Relaxed point defects in CaGeO3 (I41/a)

Each is one defect in a periodic cell, named by the atoms that it adds and removes. Nearby atoms may have rearranged, and its site needn't be the most stable one. Unless it was free, the lattice is the bulk crystal's, which may come from another functional.

One O vacancy (Ca16Ge16O47, charge +2), relaxed in r2SCAN:
79
Lattice="6.2594 -6.2594 6.1809 6.2594 6.2594 6.1809 -6.2594 -6.2594 6.1809" pbc="T T T"
O -0.303 -0.842 2.07
Ca 1.62 -0.052 3.103
O 1.304 -2.613 3.516
O 3.613 0.991 3.733
Ge 0.009 -3.13 4.637
O 3.676 -2.632 4.803
O 1.77 -0.351 5.513
O 0.555 -4.426 5.747
O -0.517 -1.829 5.763
O 5.384 2.069 5.804
Ge -2.958 -4.686 6.067
Ca 3.109 -4.666 6.071
Ge 2.978 -1.57 6.122
Ca 3.151 1.573 6.146
Ge 0.013 -6.238 6.18
Ge 0.051 0.007 6.222
Ca 6.243 0.07 6.189
O 5.509 -4.042 6.434
O -4.109 -5.764 6.808
O 4.154 -0.494 6.834
O 1.784 -6.54 6.9
O -2.296 -3.488 7.155
O 2.332 -2.794 7.2
O 3.699 3.675 7.537
Ca 6.26 3.14 7.696
Ca -0.018 -3.171 7.755
O -0.502 -5.71 7.919
O 0.548 -0.58 7.925
Ge 5.623 -3.779 8.136
O 6.587 0.854 8.287
O -2.779 -7.655 8.571
O 4.154 -4.968 8.586
O 2.804 1.426 8.59
O 1.301 -8.819 8.83
O 7.148 -4.128 8.92
O 5.104 -2.314 8.926
Ge 3.119 -9.348 9.246
Ge -1.572 -6.439 9.194
Ca 9.28 -3.167 9.214
Ca 4.681 -0.037 9.247
Ge 1.572 0.225 9.186
Ca 1.518 -6.24 9.298
Ge 7.818 0.158 9.312
Ge 4.809 -6.455 9.381
Ca 2.961 -3.03 9.396
O 0.989 -4.046 9.693
O -1.123 -2.324 9.653
O 4.93 2.673 9.718
O 3.452 -7.514 9.871
O 9.066 1.347 9.91
O 2.637 -0.907 9.974
O -0.359 -7.098 10.296
O 6.799 -0.562 10.637
Ca -0.045 -9.398 10.726
O 5.78 -5.729 10.693
Ge -0.065 -3.143 10.811
Ca 6.281 -3.046 10.862
O 2.542 -9.771 11.025
O 3.967 -3.523 11.394
O 8.56 -2.731 11.358
O 10.396 -0.443 11.713
O 4.536 0.369 11.651
O 2.159 -5.858 11.757
O 0.85 -2.099 11.912
Ca 3.356 -7.791 12.32
Ca 0.045 -0.011 12.299
Ca 3.109 -1.555 12.356
Ge 9.228 -1.527 12.435
Ge 3.308 -4.727 12.473
O 6.824 -4.422 12.801
O 5.751 -1.801 12.789
O 4.555 -5.914 13.093
O 2.546 -3.651 13.721
Ge 6.266 -3.116 13.89
O 2.534 -7.297 14.652
O 4.956 -3.641 14.993
Ge 3.123 -3.14 15.43
Ca 4.675 -6.35 15.477
O 6.593 -5.373 16.404

One Ca vacancy (Ca15Ge16O48, charge -2), relaxed in r2SCAN:
79
Lattice="6.2594 -6.2594 6.1809 6.2594 6.2594 6.1809 -6.2594 -6.2594 6.1809" pbc="T T T"
O -0.442 -0.945 2.125
Ca 3.071 2.995 3.032
Ge 3.123 -3.115 3.083
O 1.305 -2.728 3.506
O 3.762 1.031 3.837
Ge 0.009 -3.135 4.631
O 3.67 -2.602 4.811
O 1.723 -0.308 5.552
O 0.527 -4.431 5.769
O -0.518 -1.835 5.751
O 5.418 2.116 5.839
Ge -2.906 -4.695 6.024
Ge 2.921 -1.536 6.083
Ca 3.147 1.548 6.088
Ca 3.169 -4.688 6.208
Ge 0 -0.002 6.18
Ca 6.306 -6.205 6.358
O 5.367 -4.121 6.556
O -4.076 -5.76 6.68
O 4.129 -0.487 6.802
O 1.76 -6.589 6.871
O -2.258 -3.491 7.119
O 2.285 -2.76 7.171
O 3.659 3.611 7.518
Ge 6.228 -3.074 7.708
Ca 6.3 3.159 7.721
Ca -0.011 -3.139 7.756
O -0.532 -5.73 7.89
O 0.486 -0.556 7.946
O 6.645 0.816 8.262
O -2.719 -7.709 8.51
O 3.624 -5.261 8.636
O 2.787 1.388 8.576
O 1.296 -8.86 8.828
O 7.254 -3.923 8.827
O 5.16 -2.239 8.86
Ge -1.625 -6.46 9.192
Ca 4.696 -0.026 9.21
Ge 1.564 0.188 9.211
Ge 3.131 -9.368 9.251
Ca 1.564 -6.228 9.285
Ca 3.115 -3.132 9.285
Ge 7.864 0.166 9.336
Ge 4.722 -6.429 9.377
O 1.026 -3.985 9.688
O -1.096 -2.314 9.666
O 4.953 2.596 9.702
O 2.657 -0.988 9.899
O 3.441 -7.636 9.955
O 9.098 1.361 9.962
O -0.356 -7.129 10.226
O 6.813 -0.555 10.626
O 5.577 -5.644 10.741
Ca 0 -9.389 10.825
Ca 6.265 -3.208 10.754
Ge -0.031 -3.117 10.829
O 2.576 -9.869 10.97
O 8.56 -2.75 11.34
O 3.955 -3.466 11.391
O 4.563 0.331 11.605
O 2.157 -5.776 11.708
O 10.418 -0.472 11.747
O 0.838 -2.042 11.941
Ca -0.012 -6.23 12.309
Ca 3.086 -7.816 12.388
Ge 3.338 -4.716 12.448
Ge 9.227 -1.555 12.428
Ca 3.069 -1.539 12.359
Ge 6.271 -0.01 12.351
O 0.832 -8.3 12.724
O 5.771 -1.842 12.742
O 6.779 -4.429 12.796
O 4.512 -5.937 13.12
O 2.57 -3.674 13.724
Ge 6.248 -3.123 13.898
O 2.663 -7.29 14.805
O 4.971 -3.682 15.025
Ca 4.705 -6.336 15.532
O 6.626 -5.43 16.493

One Ca vacancy (Ca15Ge16O48, charge -1, atomic moments summing to 0.9 μB), relaxed in r2SCAN:
79
Lattice="6.2594 -6.2594 6.1809 6.2594 6.2594 6.1809 -6.2594 -6.2594 6.1809" pbc="T T T"
O -0.437 -0.959 2.121
Ge 3.113 -3.113 3.09
Ca 3.092 3.052 3.055
O 1.297 -2.726 3.501
O 3.808 1.025 3.885
Ge 0.004 -3.135 4.629
O 3.674 -2.593 4.808
O 1.729 -0.302 5.544
O -0.523 -1.831 5.743
O 5.367 2.101 5.734
O 0.52 -4.432 5.768
Ge -2.918 -4.688 6.038
Ge 2.923 -1.533 6.083
Ca 3.165 -4.693 6.202
Ge -0.001 -0.003 6.174
Ca 3.08 1.554 6.171
Ca 6.288 -6.228 6.345
O 5.376 -4.139 6.551
O -4.098 -5.748 6.705
O 4.128 -0.487 6.819
O 1.752 -6.59 6.871
O -2.27 -3.492 7.14
O 2.293 -2.762 7.166
O 3.66 3.598 7.517
Ca 0 -3.122 7.73
Ge 6.239 -3.086 7.679
Ca 6.285 3.148 7.73
O -0.536 -5.718 7.895
O 0.493 -0.558 7.935
O 6.637 0.824 8.254
O -2.745 -7.677 8.53
O 3.641 -5.268 8.629
O 2.788 1.38 8.592
O 1.301 -8.858 8.829
O 7.274 -3.924 8.829
O 5.207 -2.256 8.861
Ge -1.586 -6.489 9.175
Ca 4.698 -0.022 9.229
Ge 1.565 0.173 9.213
Ge 3.133 -9.369 9.262
Ca 1.59 -6.231 9.285
Ca 3.132 -3.142 9.274
Ge 7.854 0.175 9.337
Ge 4.734 -6.436 9.378
O -1.085 -2.294 9.636
O 1.038 -3.986 9.656
O 4.95 2.588 9.702
O 2.652 -1.007 9.91
O 3.45 -7.637 9.959
O 9.091 1.366 9.96
O -0.341 -7.128 10.232
O 6.795 -0.548 10.62
O 5.595 -5.637 10.732
Ca 0.014 -9.408 10.817
Ca 6.256 -3.213 10.785
Ge -0.015 -3.106 10.773
O 2.572 -9.869 10.977
O 8.548 -2.758 11.35
O 3.954 -3.46 11.389
O 4.545 0.331 11.625
O 2.148 -5.762 11.712
O 10.408 -0.485 11.738
O 0.82 -2.083 11.947
Ca -0.009 -6.246 12.32
Ge 6.267 -0.006 12.348
Ca 3.098 -7.808 12.383
Ge 3.334 -4.705 12.449
Ge 9.221 -1.558 12.433
Ca 3.072 -1.537 12.361
O 0.845 -8.308 12.717
O 6.785 -4.428 12.805
O 5.758 -1.835 12.755
O 4.512 -5.928 13.112
O 2.572 -3.652 13.724
Ge 6.25 -3.12 13.904
O 2.65 -7.282 14.807
O 4.965 -3.662 15.029
Ca 4.701 -6.312 15.516
O 6.625 -5.444 16.491

One Ge vacancy (Ca16Ge15O48, charge -4), relaxed in r2SCAN:
79
Lattice="6.2594 -6.2594 6.1809 6.2594 6.2594 6.1809 -6.2594 -6.2594 6.1809" pbc="T T T"
O -0.323 -0.832 2.043
Ca 1.572 0.063 3.063
O 1.293 -2.645 3.497
O 3.6 1.023 3.687
Ge -0.001 -3.129 4.635
O 3.674 -2.659 4.899
O 1.786 -0.501 5.371
O 0.485 -4.422 5.774
O -0.486 -1.836 5.774
O 5.365 2.105 5.774
Ge -2.958 -4.661 6.138
Ge 2.956 -1.598 6.138
Ge 0.077 0.027 6.135
Ca 6.201 0.003 6.142
Ca 3.191 -4.703 6.208
Ca 3.025 1.579 6.197
O 5.447 -4.211 6.58
O 1.72 -6.541 6.832
O -4.073 -5.797 6.875
O 4.072 -0.462 6.875
O -2.299 -3.452 7.228
O 2.297 -2.807 7.228
O 3.739 3.701 7.566
Ge 6.258 -3.13 7.726
Ca 6.257 3.129 7.699
Ca -0.001 -3.129 7.755
O -0.572 -5.649 7.886
O 0.572 -0.61 7.886
O 6.581 0.831 8.224
O -2.849 -7.668 8.62
O 3.591 -5.317 8.578
O 2.85 1.407 8.62
O 7.34 -3.941 8.871
O 5.178 -2.319 8.873
O 1.492 -8.647 9.058
Ge -1.611 -6.445 9.134
Ge 1.611 0.185 9.134
Ca 4.686 -0.063 9.244
Ge 3.101 -9.312 9.317
Ca 1.549 -6.364 9.256
Ge 4.727 -6.433 9.315
Ca 3.125 -3.188 9.31
Ca 9.392 -3.072 9.31
Ge 7.79 0.173 9.314
Ge 9.415 3.052 9.318
O 1.023 -4.025 9.677
O -1.024 -2.236 9.678
O 4.964 2.645 9.679
O 2.659 -1.023 9.869
O 3.628 -7.603 10.08
O 8.888 1.343 10.081
O -0.435 -7.057 10.261
Ca -0.001 -9.39 10.578
O 5.787 -5.715 10.553
O 6.729 -0.545 10.552
Ge 0 -3.13 10.816
O 2.583 -9.861 11.081
Ca 6.259 -3.13 11.055
O 3.926 -3.564 11.371
O 8.592 -2.696 11.371
O 4.472 0.5 11.553
O 2.107 -5.789 11.764
O 10.411 -0.472 11.764
O 0.893 -2.107 11.956
Ca 0.057 -0.004 12.323
Ge 6.181 -0.026 12.315
Ca 3.066 -7.817 12.388
Ca 3.231 -1.58 12.377
Ge 3.315 -4.741 12.499
Ge 9.203 -1.52 12.499
O 7.002 -4.623 12.573
O 5.513 -1.635 12.572
O 0.809 -8.308 12.76
O 4.538 -5.979 13.014
O 2.518 -3.703 13.748
O 2.667 -7.202 14.758
O 4.765 -3.874 15.24
Ca 4.709 -6.156 15.438
O 6.693 -5.463 16.443

One Ge vacancy (Ca16Ge15O48, charge -3, atomic moments summing to 0.8 μB), loosely relaxed in r2SCAN:
79
Lattice="6.2594 -6.2594 6.1809 6.2594 6.2594 6.1809 -6.2594 -6.2594 6.1809" pbc="T T T"
O -0.335 -0.838 2.047
Ca 1.569 0.059 3.055
O 1.288 -2.636 3.5
O 3.602 1.012 3.695
Ge 0 -3.13 4.639
O 3.669 -2.646 4.893
O 1.775 -0.476 5.38
O 0.495 -4.422 5.774
O -0.497 -1.838 5.772
O 5.367 2.107 5.773
Ge -2.952 -4.674 6.136
Ge 2.951 -1.586 6.138
Ge 0.06 0.009 6.132
Ca 6.212 0.007 6.148
Ca 3.187 -4.701 6.216
Ca 3.06 1.58 6.189
O 5.442 -4.205 6.575
O 1.716 -6.557 6.844
O -4.078 -5.8 6.87
O 4.076 -0.458 6.869
O -2.295 -3.462 7.22
O 2.293 -2.796 7.223
O 3.719 3.693 7.567
Ge 6.259 -3.13 7.724
Ca 6.258 3.129 7.695
Ca -0.001 -3.128 7.756
O -0.562 -5.667 7.889
O 0.563 -0.591 7.887
O 6.592 0.837 8.229
O -2.833 -7.676 8.613
O 3.587 -5.311 8.583
O 2.831 1.416 8.611
O 7.336 -3.949 8.868
O 5.183 -2.311 8.87
O 1.486 -8.663 9.069
Ge -1.603 -6.449 9.146
Ge 1.601 0.189 9.146
Ca 4.688 -0.059 9.236
Ge 3.125 -9.33 9.321
Ge 4.716 -6.436 9.314
Ca 1.547 -6.326 9.263
Ca 3.125 -3.174 9.304
Ca 9.393 -3.084 9.302
Ge 7.799 0.175 9.316
Ge 9.393 3.069 9.322
O 1.024 -4.023 9.674
O -1.026 -2.234 9.675
O 4.969 2.634 9.681
O 2.656 -1.011 9.877
O 3.602 -7.613 10.068
O 8.91 1.352 10.072
O -0.418 -7.067 10.264
Ca -0.004 -9.39 10.635
O 5.774 -5.722 10.561
O 6.74 -0.541 10.563
Ge -0.001 -3.13 10.813
Ca 6.262 -3.135 10.99
O 2.589 -9.873 11.072
O 3.938 -3.546 11.369
O 8.583 -2.712 11.368
O 4.483 0.472 11.564
O 2.118 -5.784 11.756
O 10.401 -0.474 11.756
O 0.889 -2.107 11.955
Ca 0.046 -0.007 12.329
Ge 6.199 -0.01 12.316
Ca 3.07 -7.817 12.396
Ca 3.192 -1.582 12.373
Ge 3.319 -4.73 12.488
Ge 9.199 -1.528 12.487
O 6.985 -4.612 12.566
O 5.535 -1.653 12.574
O 0.815 -8.314 12.755
O 4.543 -5.961 13.024
O 2.537 -3.696 13.75
O 2.669 -7.207 14.763
O 4.77 -3.858 15.255
Ca 4.71 -6.189 15.444
O 6.677 -5.452 16.445

One interstitial O atom (Ca16Ge16O49, charge -2), relaxed in r2SCAN:
81
Lattice="6.2594 -6.2594 6.1809 6.2594 6.2594 6.1809 -6.2594 -6.2594 6.1809" pbc="T T T"
Ca 1.437 0.027 3.004
Ge -3.11 -3.135 3.125
Ca 3.133 3.119 3.107
O -0.38 -1.643 3.365
O 1.424 -2.998 3.56
O 3.571 0.975 3.741
Ge -0.111 -2.988 4.562
O 3.735 -2.607 4.812
O 1.707 -0.392 5.439
O 0.415 -4.388 5.742
O 5.376 2.071 5.821
O -0.577 -1.847 5.942
Ge -2.945 -4.737 6.072
Ge 2.933 -1.587 6.072
Ca 3.134 1.536 6.136
Ge 0.004 -6.208 6.157
Ca 6.244 -0.014 6.197
Ca 3.223 -4.727 6.257
O 5.394 -4.069 6.458
O -4.112 -5.809 6.8
O 4.081 -0.49 6.819
O 1.749 -6.567 6.866
O -2.314 -3.541 7.18
O 2.299 -2.797 7.166
O 3.749 3.699 7.585
Ca 0.003 -3.192 7.748
Ge 6.253 -3.158 7.706
Ca 6.285 3.114 7.788
O -0.535 -5.723 7.918
O 0.55 -0.583 7.889
O 5.819 -6.178 8.003
O 6.657 0.814 8.279
O 2.794 1.403 8.512
O -2.833 -7.671 8.582
O 1.314 -8.856 8.809
O 3.493 -5.296 8.771
O 7.34 -3.917 8.88
O 5.192 -2.302 8.855
Ge 1.594 0.201 9.13
Ge -1.623 -6.455 9.184
Ca 1.55 -6.256 9.318
Ca 3.112 -3.149 9.284
Ca 4.708 -0.036 9.262
Ge 4.732 -6.481 9.352
Ge 7.884 0.189 9.366
O 1.031 -4 9.717
O -1.039 -2.297 9.693
O 4.826 2.359 9.814
O 2.63 -0.968 9.92
O 3.342 -7.667 10.003
O 9.219 1.273 9.971
O -0.404 -7.087 10.271
O 6.799 -0.545 10.627
O 5.65 -5.597 10.734
Ca 0.024 -9.337 10.808
Ca 6.24 -3.165 10.786
Ge -0.013 -3.15 10.86
O 2.499 -9.96 11.009
O 3.948 -3.472 11.384
O 8.545 -2.772 11.415
O 2.124 -5.792 11.748
O 10.392 -0.52 11.691
O 4.498 0.25 11.685
O 0.841 -2.106 12.015
Ca 0.049 0.046 12.179
Ca 3.094 -7.841 12.406
Ge 6.223 -6.293 12.353
Ge 3.319 -4.723 12.434
Ca 3.092 -1.588 12.378
Ge 9.226 -1.551 12.472
O 0.864 -8.326 12.776
O 6.802 -4.455 12.807
O 5.763 -1.829 12.767
O 4.504 -5.914 13.116
O 2.604 -3.683 13.726
Ge 6.279 -3.128 13.884
O 2.652 -7.284 14.807
O 4.981 -3.622 15.013
Ca 4.719 -6.351 15.446
Ge 3.171 -3.197 15.469
O 6.618 -5.345 16.316

One interstitial O atom (Ca16Ge16O49, charge -1, atomic moments summing to 0.9 μB), loosely relaxed in r2SCAN:
81
Lattice="6.2594 -6.2594 6.1809 6.2594 6.2594 6.1809 -6.2594 -6.2594 6.1809" pbc="T T T"
Ca 1.508 0.05 3.034
Ge -3.124 -3.131 3.122
Ca 3.153 3.127 3.12
O -0.415 -1.584 3.19
O 1.422 -2.896 3.544
O 3.587 0.979 3.737
Ge -0.086 -2.985 4.529
O 3.742 -2.645 4.844
O 1.715 -0.383 5.436
O 0.429 -4.377 5.712
O -0.564 -1.828 5.849
O 5.372 2.063 5.801
Ge -2.948 -4.734 6.084
Ge 2.935 -1.584 6.08
Ca 3.135 1.545 6.141
Ge 0.004 -6.197 6.154
Ca 3.204 -4.717 6.241
Ca 6.232 -0.025 6.189
O 5.44 -4.209 6.565
O -4.114 -5.813 6.818
O 4.078 -0.488 6.826
O 1.745 -6.556 6.864
O -2.313 -3.528 7.179
O 2.295 -2.791 7.173
O 3.732 3.711 7.592
Ca 0 -3.169 7.725
Ge 6.268 -3.157 7.735
Ca 6.289 3.044 7.753
O -0.533 -5.708 7.912
O 0.547 -0.588 7.874
O 5.809 -6.182 8.039
O 6.646 0.8 8.282
O 2.802 1.402 8.52
O -2.82 -7.673 8.599
O 1.306 -8.863 8.831
O 3.502 -5.295 8.752
O 7.349 -3.93 8.902
O 5.194 -2.304 8.863
Ge 1.596 0.196 9.117
Ge -1.605 -6.453 9.182
Ca 1.528 -6.252 9.309
Ca 3.104 -3.138 9.292
Ca 4.7 -0.039 9.266
Ge 4.656 -6.463 9.44
Ge 7.869 0.174 9.369
O 1.026 -4.006 9.693
O -1.021 -2.271 9.696
O 4.85 2.411 9.786
O 2.62 -0.969 9.925
O 3.321 -7.662 10.037
O 9.176 1.288 9.977
O -0.401 -7.109 10.268
O 6.787 -0.557 10.632
O 5.66 -5.594 10.722
Ca 0.014 -9.376 10.828
Ge -0.006 -3.16 10.845
Ca 6.247 -3.135 10.804
O 2.507 -9.966 11.008
O 3.953 -3.483 11.388
O 8.548 -2.762 11.413
O 10.402 -0.508 11.712
O 4.498 0.267 11.681
O 2.115 -5.786 11.751
O 0.861 -2.141 12.021
Ca 0.087 -0.019 12.123
Ca 3.069 -7.844 12.419
Ge 6.233 -6.275 12.353
Ge 3.313 -4.724 12.444
Ca 3.12 -1.595 12.391
Ge 9.221 -1.542 12.472
O 0.832 -8.349 12.763
O 6.801 -4.449 12.809
O 5.753 -1.823 12.786
O 4.506 -5.93 13.099
O 2.606 -3.688 13.743
Ge 6.274 -3.126 13.895
O 2.642 -7.287 14.802
O 4.98 -3.64 15.023
Ca 4.703 -6.333 15.439
Ge 3.178 -3.193 15.477
O 6.618 -5.358 16.309

One interstitial Ca atom (Ca17Ge16O48, charge +2), loosely relaxed in r2SCAN:
81
Lattice="6.2594 -6.2594 6.1809 6.2594 6.2594 6.1809 -6.2594 -6.2594 6.1809" pbc="T T T"
O -0.416 -0.893 1.943
Ca 1.571 -0.031 3.114
O 1.335 -2.573 3.566
O 3.564 0.957 3.835
Ge -0.048 -3.099 4.598
O -3.628 -3.678 4.796
O 3.724 -2.579 4.836
O 1.728 -0.328 5.503
O 0.459 -4.386 5.735
O -0.54 -1.815 5.735
O 5.525 2.122 5.869
Ge -2.814 -4.673 6.062
Ge 2.946 -1.539 6.1
Ca -5.896 -5.95 6.248
Ca 3.142 -4.66 6.241
Ge -0.008 -0.024 6.175
Ca 6.242 -0.049 6.22
Ca 3.089 1.554 6.167
Ge -0.078 -6.156 6.261
Ca 4.936 4.334 6.259
O 5.38 -4.14 6.589
O 4.106 -0.467 6.847
O -3.863 -5.792 6.896
O 1.562 -6.454 7.073
O -2.223 -3.427 7.127
O 2.275 -2.741 7.169
Ca 0.017 -3.061 7.745
Ge 6.278 -3.098 7.725
Ca 6.691 2.87 7.808
O -0.749 -5.604 7.892
O 0.484 -0.577 7.925
O 6.672 0.7 8.409
O -2.788 -7.673 8.586
O 3.639 -5.271 8.601
O 2.772 1.382 8.555
O 7.301 -4.082 8.777
O 5.297 -2.22 8.91
O 1.217 -8.898 8.951
Ge -1.621 -6.429 9.228
Ca -3.098 -3.208 9.214
Ca 3.213 -3.117 9.216
Ca 4.633 -0.017 9.167
Ge 1.566 0.167 9.186
Ge -3.065 -9.385 9.304
Ge 4.691 -6.467 9.295
Ca 1.611 -6.273 9.382
Ge 7.958 0.112 9.424
O 4.98 2.677 9.536
O 1.153 -4.037 9.576
O 3.478 -7.66 9.94
O -0.994 -2.305 9.896
O 2.637 -1.007 9.913
O 9.09 1.423 9.969
O -0.368 -7.05 10.268
O 5.768 -5.762 10.576
Ca -0.071 -9.337 10.842
Ca 6.227 -3.3 10.751
Ge 0.226 -3.242 10.796
O 7.148 -0.633 10.888
O 8.462 -2.901 11.246
O 3.981 -3.528 11.34
O 4.592 0.334 11.532
O 9.942 -0.456 11.578
O 2.096 -5.745 11.745
O 0.935 -2.08 11.99
Ge 8.562 -1.427 12.179
Ca 3.226 -1.582 12.326
Ca 3.096 -7.821 12.365
Ge 3.341 -4.73 12.428
O 0.88 -8.349 12.741
O 6.759 -4.455 12.804
O 5.787 -1.838 12.784
O 4.52 -5.956 13.033
O 9.501 -2.53 13.598
O 2.658 -3.665 13.731
Ge 6.251 -3.149 13.93
O 2.732 -7.298 14.811
O 4.963 -3.687 15.045
Ge 9.324 -3.115 15.393
Ca 4.723 -6.287 15.462
O 6.628 -5.426 16.463

One interstitial Ge atom (Ca16Ge17O48, charge +4), loosely relaxed in r2SCAN:
81
Lattice="6.2594 -6.2594 6.1809 6.2594 6.2594 6.1809 -6.2594 -6.2594 6.1809" pbc="T T T"
O -0.592 -0.987 1.875
Ca 1.607 -0.045 3.083
O 1.347 -2.595 3.537
O 3.604 0.972 3.828
Ge -0.019 -3.111 4.606
O -3.645 -3.726 4.813
O 3.727 -2.598 4.824
O 1.735 -0.371 5.461
O 0.516 -4.409 5.717
O -0.53 -1.839 5.738
O 5.208 2.535 6.001
Ge -2.797 -4.722 6.06
Ge 2.956 -1.561 6.097
Ca 3.156 -4.664 6.23
Ge 0.017 -0.06 6.16
Ca 6.217 -0.037 6.2
Ca 3.006 1.519 6.166
Ge -0.013 -6.165 6.262
O 5.314 -4.077 6.568
Ge 4.902 4.356 6.64
O 4.098 -0.461 6.838
O -3.849 -5.846 6.886
O 1.675 -6.473 7.021
O -2.194 -3.482 7.109
O 2.297 -2.77 7.172
Ca 0.029 -3.095 7.722
Ge 6.221 -3.067 7.716
O -0.605 -5.635 7.931
O 0.543 -0.579 7.903
Ca 6.751 2.766 7.852
O 6.657 0.653 8.399
O -2.754 -7.671 8.575
O 3.604 -5.255 8.629
O 2.797 1.387 8.554
O 7.242 -4.126 8.71
O 1.286 -8.894 8.876
O 5.262 -2.223 8.939
Ca -3.164 -3.237 9.146
Ge -1.595 -6.428 9.22
Ca 4.617 -0.046 9.176
Ge 1.569 0.185 9.194
Ge -3.028 -9.389 9.297
Ge 4.605 -6.465 9.35
Ca 3.15 -3.099 9.257
Ca 1.561 -6.223 9.372
Ge 7.994 0.101 9.362
O 4.995 2.679 9.547
O -1.107 -2.27 9.622
O 1.066 -3.959 9.829
O 3.43 -7.678 9.97
O 2.582 -0.993 10.006
O 9.15 1.373 9.957
O -0.362 -7.052 10.282
O 5.796 -5.828 10.519
Ca 6.211 -3.353 10.719
Ca -0.06 -9.307 10.81
Ge -0.049 -3.034 10.757
O 7.285 -0.627 10.874
O 8.46 -2.936 11.234
O 3.989 -3.538 11.34
O 4.646 0.303 11.55
O 2.08 -5.759 11.784
O 10.274 -0.722 11.783
O 0.427 -1.833 12.07
Ge 8.587 -1.453 12.1
Ca 3.304 -1.581 12.347
Ca 0.352 -12.069 12.404
Ca 3.082 -7.848 12.39
Ge 3.349 -4.748 12.413
O 0.842 -8.314 12.747
O 5.85 -1.835 12.743
O 6.776 -4.478 12.768
O 4.543 -5.973 12.988
O 9.636 -2.471 13.612
O 2.671 -3.651 13.71
Ge 6.287 -3.161 13.891
O 2.765 -7.309 14.771
O 4.988 -3.674 15
Ca 4.772 -6.267 15.362
Ge 9.347 -3.155 15.462
O 6.615 -5.376 16.424

One interstitial Ge atom (Ca16Ge17O48, charge +2), loosely relaxed in r2SCAN:
81
Lattice="6.2594 -6.2594 6.1809 6.2594 6.2594 6.1809 -6.2594 -6.2594 6.1809" pbc="T T T"
O -0.539 -0.825 1.971
Ca 1.552 -0.025 3.069
O 1.327 -2.595 3.514
O 3.538 0.953 3.807
Ge -0.05 -3.082 4.566
O -3.636 -3.689 4.8
O 3.716 -2.6 4.854
O 1.732 -0.338 5.474
O 0.443 -4.364 5.714
O -0.546 -1.805 5.709
O 5.495 2.02 5.812
Ca -5.889 -6.147 6.091
Ge -2.846 -4.691 6.073
Ge 2.936 -1.544 6.109
Ca 3.149 1.56 6.119
Ca 6.248 -0.086 6.212
Ge 0.008 -0.023 6.171
Ge -0.087 -6.103 6.271
Ca 3.195 -4.648 6.294
O 5.449 -4.265 6.567
Ge 4.748 4.452 6.589
O 4.097 -0.468 6.845
O -3.908 -5.816 6.88
O 1.572 -6.397 7.036
O -2.232 -3.452 7.128
O 2.281 -2.75 7.186
Ge 6.266 -3.173 7.718
Ca 6.69 2.875 7.688
Ca 0.013 -3.059 7.754
O -0.737 -5.619 7.915
O 0.531 -0.58 7.895
O 6.673 0.718 8.388
O 2.815 1.43 8.511
O -2.787 -7.687 8.588
O 3.58 -5.211 8.655
O 7.314 -4.079 8.811
O 1.247 -8.896 8.939
O 5.248 -2.284 8.875
Ca 4.657 -0.043 9.145
Ge 1.606 0.209 9.129
Ge -1.631 -6.442 9.244
Ca -3.096 -3.197 9.216
Ge -3.062 -9.399 9.32
Ge 3.079 -9.367 9.252
Ca 3.107 -3.081 9.303
Ge 4.62 -6.394 9.373
Ca 1.55 -6.213 9.381
Ge 7.976 0.152 9.379
O 4.969 2.712 9.509
O 1.05 -4.008 9.618
O -1.019 -2.26 9.79
O 2.673 -0.929 9.905
O 3.438 -7.637 9.966
O 9.129 1.392 10.02
O -0.383 -7.091 10.269
O 5.768 -5.734 10.592
Ca 6.206 -3.324 10.735
Ca -0.038 -9.373 10.847
Ge 0.098 -3.167 10.837
O 7.167 -0.601 10.851
O 8.432 -2.902 11.247
O 4.005 -3.542 11.374
O 4.588 0.333 11.542
O 2.113 -5.775 11.757
O 10.027 -0.551 11.754
O 1.122 -2.18 11.923
Ge 8.454 -1.395 12.099
Ca 3.09 -7.835 12.38
Ge 3.341 -4.746 12.443
Ca 3.277 -1.596 12.35
O 0.872 -8.392 12.759
O 6.776 -4.458 12.811
O 5.871 -1.833 12.759
O 4.537 -5.968 13.036
O 9.494 -2.419 13.613
O 2.669 -3.724 13.775
Ge 6.271 -3.152 13.93
O 2.748 -7.284 14.81
O 4.976 -3.67 15.044
Ca 4.76 -6.293 15.421
O 6.653 -5.391 16.387
